Relaxed structures from a DFT study of GaEt3 adsorbed on α-cristobalite SiO2(101) with 4.9 single silanols per nm²

They can include metastable forms and reference structures, such as a clean host or a free molecule. Learned potentials proposed many of the starting structures, and made any amorphous part.

A slab (C6GaH31O64Si32), relaxed in r2SCAN+rVV10 with the first 40 atoms held:
134
Lattice="12.8567 0 0 -2.0524 12.6918 0 0 0 29" pbc="T T F"
H 7.08 2.814 5
H 3.353 5.987 5
H -0.375 9.16 5
H 8.755 12.333 5
H 1.73 0.184 5.474
H 10.859 3.357 5.474
H 7.132 6.53 5.474
H 3.405 9.703 5.474
O 5.86 1.102 6.332
O 2.133 4.275 6.332
O 11.262 7.448 6.332
O 7.535 10.621 6.332
Si 6.589 2.542 6.355
Si 2.862 5.715 6.355
Si -0.866 8.888 6.355
Si 8.264 12.061 6.355
Si 2.254 0.294 6.843
O 9.267 0.518 6.773
Si 11.383 3.467 6.843
O 5.539 3.691 6.773
Si 7.656 6.64 6.843
O 1.812 6.864 6.773
Si 3.929 9.813 6.843
O 10.941 10.037 6.773
O 0 2.816 6.898
O 9.129 5.989 6.898
O 5.402 9.162 6.898
O 1.675 12.335 6.898
Si 5.232 0.017 7.345
O 2.383 1.84 7.29
Si 1.505 3.19 7.345
O 11.512 5.013 7.29
Si 10.634 6.363 7.345
O 7.785 8.186 7.29
Si 6.907 9.536 7.345
O 4.058 11.358 7.29
O 7.806 2.577 7.414
O 4.078 5.75 7.414
O 0.351 8.923 7.414
O 9.48 12.096 7.414
Si 9.108 1.72 7.851
O 10.408 2.677 7.864
Si 5.379 4.895 7.854
O 6.681 5.848 7.862
Si 1.649 8.066 7.853
O 2.953 9.02 7.864
Si 10.775 11.236 7.851
O -0.775 12.188 7.865
O 5.224 0.623 8.847
O 1.526 3.821 8.828
O 10.66 7.005 8.822
O 6.964 10.182 8.815
O 10.533 10.656 9.338
O 8.931 1.153 9.354
O 5.198 4.348 9.364
O 1.455 7.504 9.357
O 0.101 2.129 10.249
O 9.223 5.319 10.23
O 5.475 8.5 10.181
Si 6.273 9.909 10.235
Si 4.578 0.395 10.312
Si 0.863 3.559 10.271
Si 9.994 6.744 10.263
O 1.694 11.697 10.307
O 5.243 11.116 10.54
O -0.169 4.757 10.605
O 8.96 7.936 10.603
O 3.615 1.633 10.684
Si 9.414 1.355 10.888
Si 5.675 4.563 10.899
Si 1.925 7.693 10.895
Si 11.037 10.826 10.866
O -0.357 10.17 11.024
O 10.881 0.742 11.138
O 7.143 3.944 11.141
O 3.409 7.103 11.119
O 9.509 2.914 11.291
O 5.795 6.128 11.295
Si 4.95 7.499 11.35
O 2.025 9.251 11.319
O -1.669 12.385 11.263
O 5.766 0.361 11.415
Si 12.436 1.087 11.387
O 2.019 3.595 11.398
Si 8.693 4.302 11.384
O 11.156 6.765 11.387
O 7.407 9.92 11.384
Si 1.154 10.613 11.388
Si -0.389 5.888 11.746
Si 5.063 12.223 11.7
O 8.353 0.554 11.813
Si 3.359 2.784 11.801
O 4.616 3.799 11.845
O 0.892 6.874 11.832
Si 8.725 9.055 11.754
O 9.995 10.052 11.835
O 8.919 5.01 12.835
O 5.152 8.273 12.78
O 1.285 11.315 12.841
O -0.189 1.76 12.851
H 4.945 10.433 13.076
O 4.931 11.403 13.118
H 0.704 1.689 13.215
H 9.817 4.949 13.192
O -0.75 5.182 13.168
H 6.038 8.212 13.167
O 8.366 8.325 13.163
O 3.008 2.165 13.256
H 8.698 7.429 13.296
H -0.336 4.336 13.368
H 6.775 2.187 13.543
H 1.585 10.803 13.598
H 7.667 11.507 13.624
H 3.682 1.665 13.739
H 4.993 0.47 14.079
H 5.474 3.033 14.367
H 3.078 9.684 14.361
C 6.223 2.243 14.485
H 9.032 0.978 14.708
C 7.843 11.684 14.688
H 8.886 12.001 14.788
C 5.631 0.884 14.873
C 8.917 0.03 15.245
H 6.932 2.589 15.241
H 7.749 10.72 15.194
Ga 4.965 12.17 15.184
C 3.02 9.935 15.427
H 2.239 10.692 15.565
H 5.003 0.975 15.767
H 5.138 9.675 15.784
H 2.677 9.028 15.934
C 4.369 10.438 15.949
H 9.166 0.251 16.29
H 4.314 10.56 17.037

A slab (C6GaH31O64Si32), relaxed in r2SCAN+rVV10 with the first 40 atoms held:
134
Lattice="12.8567 0 0 -2.0524 12.6918 0 0 0 29" pbc="T T F"
H 7.08 2.814 5
H 3.353 5.987 5
H -0.375 9.16 5
H 8.755 12.333 5
H 1.73 0.184 5.474
H 10.859 3.357 5.474
H 7.132 6.53 5.474
H 3.405 9.703 5.474
O 5.86 1.102 6.332
O 2.133 4.275 6.332
O 11.262 7.448 6.332
O 7.535 10.621 6.332
Si 6.589 2.542 6.355
Si 2.862 5.715 6.355
Si -0.866 8.888 6.355
Si 8.264 12.061 6.355
Si 2.254 0.294 6.843
O 9.267 0.518 6.773
Si 11.383 3.467 6.843
O 5.539 3.691 6.773
Si 7.656 6.64 6.843
O 1.812 6.864 6.773
Si 3.929 9.813 6.843
O 10.941 10.037 6.773
O 0 2.816 6.898
O 9.129 5.989 6.898
O 5.402 9.162 6.898
O 1.675 12.335 6.898
Si 5.232 0.017 7.345
O 2.383 1.84 7.29
Si 1.505 3.19 7.345
O 11.512 5.013 7.29
Si 10.634 6.363 7.345
O 7.785 8.186 7.29
Si 6.907 9.536 7.345
O 4.058 11.358 7.29
O 7.806 2.577 7.414
O 4.078 5.75 7.414
O 0.351 8.923 7.414
O 9.48 12.096 7.414
Si 10.78 11.236 7.849
Si 9.108 1.719 7.854
O 10.408 2.677 7.863
Si 5.374 4.891 7.851
O 6.68 5.843 7.865
Si 1.653 8.066 7.851
O 2.953 9.024 7.862
O -0.778 12.196 7.864
O 5.264 0.666 8.819
O 1.496 3.834 8.827
O 10.651 6.995 8.828
O 6.922 10.179 8.825
O 5.136 4.318 9.342
O 10.596 10.631 9.334
O 8.956 1.141 9.358
O 1.48 7.498 9.351
Si 4.57 0.435 10.25
O 1.709 11.725 10.219
O 0.032 2.236 10.303
Si 0.836 3.647 10.283
O 9.148 5.39 10.266
Si 9.973 6.783 10.274
O 5.483 8.522 10.259
Si 6.255 9.945 10.272
O 3.561 1.657 10.561
O -0.148 4.871 10.634
O 8.97 8.012 10.58
O 5.235 11.155 10.601
Si 9.383 1.381 10.904
Si 5.64 4.517 10.869
Si 1.955 7.743 10.882
Si 11.066 10.868 10.865
O 7.106 3.881 11.044
O -0.319 10.273 11.14
O 10.853 0.792 11.238
O 5.777 6.08 11.248
O 3.415 7.118 11.155
O 2.084 9.316 11.225
O -1.678 12.451 11.166
O 9.483 2.952 11.254
O 5.718 0.441 11.39
Si 12.417 1.127 11.382
O 2.016 3.643 11.392
Si 8.626 4.318 11.366
O 11.126 6.808 11.404
Si 4.969 7.471 11.39
O 7.414 9.981 11.402
Si 1.225 10.674 11.362
Si 3.326 2.757 11.725
Si 8.74 9.116 11.744
Si 4.996 12.281 11.743
O 8.314 0.592 11.825
O 4.604 3.738 11.844
Si -0.383 5.999 11.786
O 0.883 7.005 11.835
O 10.007 10.117 11.825
O 8.787 5.01 12.825
O 1.453 11.364 12.822
O -0.085 1.7 12.886
O 5.213 8.126 12.86
H 0.867 1.791 13.08
O 2.928 1.995 13.114
O -0.678 5.352 13.234
H 6.122 8.089 13.189
O 8.402 8.381 13.156
H 2.349 11.3 13.178
O 4.649 11.581 13.17
H 3.323 1.134 13.291
H 8.837 7.541 13.339
H 5.111 10.769 13.403
H 10.376 2.985 13.545
H 9.304 4.524 13.485
H 0.007 4.894 13.731
H 8.863 12.037 13.785
H -1.471 11.655 14.058
H 8.752 1.195 14.399
H 1.27 3.652 14.496
C 10.281 2.735 14.607
H 8.073 2.801 14.632
H 10.457 10.301 14.685
C 9.383 12.216 14.735
C 10.654 11.369 14.82
Ga 11.785 1.464 14.903
C 8.903 2.144 14.917
H 10.456 3.661 15.168
C 0.96 3.541 15.544
H 8.675 11.913 15.514
H 1.392 1.421 15.635
H 0.139 4.236 15.74
C 0.555 2.097 15.846
H -1.709 11.492 15.787
H 8.793 1.943 15.986
H 1.814 3.878 16.139
H 0.365 1.992 16.921

A slab (C6GaH31O64Si32), relaxed in r2SCAN+rVV10 with the first 40 atoms held:
134
Lattice="12.8567 0 0 -2.0524 12.6918 0 0 0 29" pbc="T T F"
H 7.08 2.814 5
H 3.353 5.987 5
H -0.375 9.16 5
H 8.755 12.333 5
H 1.73 0.184 5.474
H 10.859 3.357 5.474
H 7.132 6.53 5.474
H 3.405 9.703 5.474
O 5.86 1.102 6.332
O 2.133 4.275 6.332
O 11.262 7.448 6.332
O 7.535 10.621 6.332
Si 6.589 2.542 6.355
Si 2.862 5.715 6.355
Si -0.866 8.888 6.355
Si 8.264 12.061 6.355
Si 2.254 0.294 6.843
O 9.267 0.518 6.773
Si 11.383 3.467 6.843
O 5.539 3.691 6.773
Si 7.656 6.64 6.843
O 1.812 6.864 6.773
Si 3.929 9.813 6.843
O 10.941 10.037 6.773
O 0 2.816 6.898
O 9.129 5.989 6.898
O 5.402 9.162 6.898
O 1.675 12.335 6.898
Si 5.232 0.017 7.345
O 2.383 1.84 7.29
Si 1.505 3.19 7.345
O 11.512 5.013 7.29
Si 10.634 6.363 7.345
O 7.785 8.186 7.29
Si 6.907 9.536 7.345
O 4.058 11.358 7.29
O 7.806 2.577 7.414
O 4.078 5.75 7.414
O 0.351 8.923 7.414
O 9.48 12.096 7.414
Si 5.378 4.89 7.848
Si 9.108 1.72 7.851
O 10.407 2.678 7.862
O 6.677 5.85 7.864
Si 1.654 8.065 7.853
O 2.953 9.024 7.863
Si 10.776 11.237 7.851
O -0.775 12.189 7.865
O 5.251 0.65 8.827
O 1.518 3.832 8.826
O 10.666 7.012 8.819
O 6.899 10.182 8.826
O 5.194 4.285 9.334
O 10.54 10.66 9.341
O 8.935 1.149 9.35
O 1.505 7.486 9.357
O 9.162 5.383 10.221
Si 9.972 6.783 10.25
Si 4.571 0.442 10.271
O 0.076 2.183 10.266
Si 0.853 3.604 10.275
O 5.435 8.585 10.301
Si 6.239 9.996 10.282
O 1.69 11.742 10.263
O 3.569 1.672 10.575
O -0.163 4.818 10.604
O 8.964 8.007 10.558
O 5.253 11.219 10.632
Si 9.409 1.396 10.88
Si 5.665 4.522 10.864
Si 1.933 7.732 10.901
Si 11.043 10.863 10.866
O -0.347 10.227 11.045
O 7.136 3.928 11.14
O 10.869 0.771 11.156
O 9.539 2.97 11.218
O 5.777 6.106 11.162
O 3.402 7.144 11.24
O 2.033 9.305 11.244
O -1.676 12.427 11.239
O 5.723 0.465 11.403
Si 12.423 1.124 11.392
O 2.013 3.639 11.403
Si 8.681 4.327 11.362
O 11.119 6.791 11.39
Si 4.966 7.475 11.38
O 7.419 9.994 11.391
Si 1.173 10.667 11.363
Si 3.338 2.772 11.743
Si -0.403 5.946 11.744
Si 8.728 9.107 11.723
O 8.337 0.661 11.835
O 4.606 3.773 11.825
O 0.862 6.949 11.824
O 10.007 10.085 11.843
Si 5.017 12.347 11.784
O 8.91 5.012 12.823
O 1.336 11.355 12.824
O -0.19 1.766 12.866
O 5.327 8.046 12.884
H 6.28 8.129 13.078
O 8.327 8.343 13.11
H 0.72 1.731 13.192
O 3.003 2.033 13.153
H 9.807 4.945 13.181
O -0.749 5.253 13.175
O 4.719 11.699 13.231
H 3.439 1.193 13.333
H 8.733 7.487 13.293
H -0.248 4.475 13.438
H 2.91 9.311 13.531
H 1.859 10.869 13.478
H 5.405 11.241 13.727
H 3.477 5.684 13.768
H 6 5.307 14.053
H 1.296 7.532 14.421
H 6.666 9.998 14.493
H 0.62 9.14 14.648
C 2.829 9.072 14.597
H 5.071 3.95 14.675
C 3.992 5.863 14.72
C 5.265 5.018 14.811
Ga 4.334 7.804 14.893
C 1.454 8.485 14.93
H 3.009 10.004 15.145
H 3.281 5.557 15.496
C 6.356 9.885 15.54
H 6.797 7.767 15.627
H 5.531 10.576 15.736
H 5.753 5.142 15.781
C 5.958 8.439 15.84
H 1.356 8.294 16.001
H 7.207 10.226 16.137
H 5.768 8.33 16.914
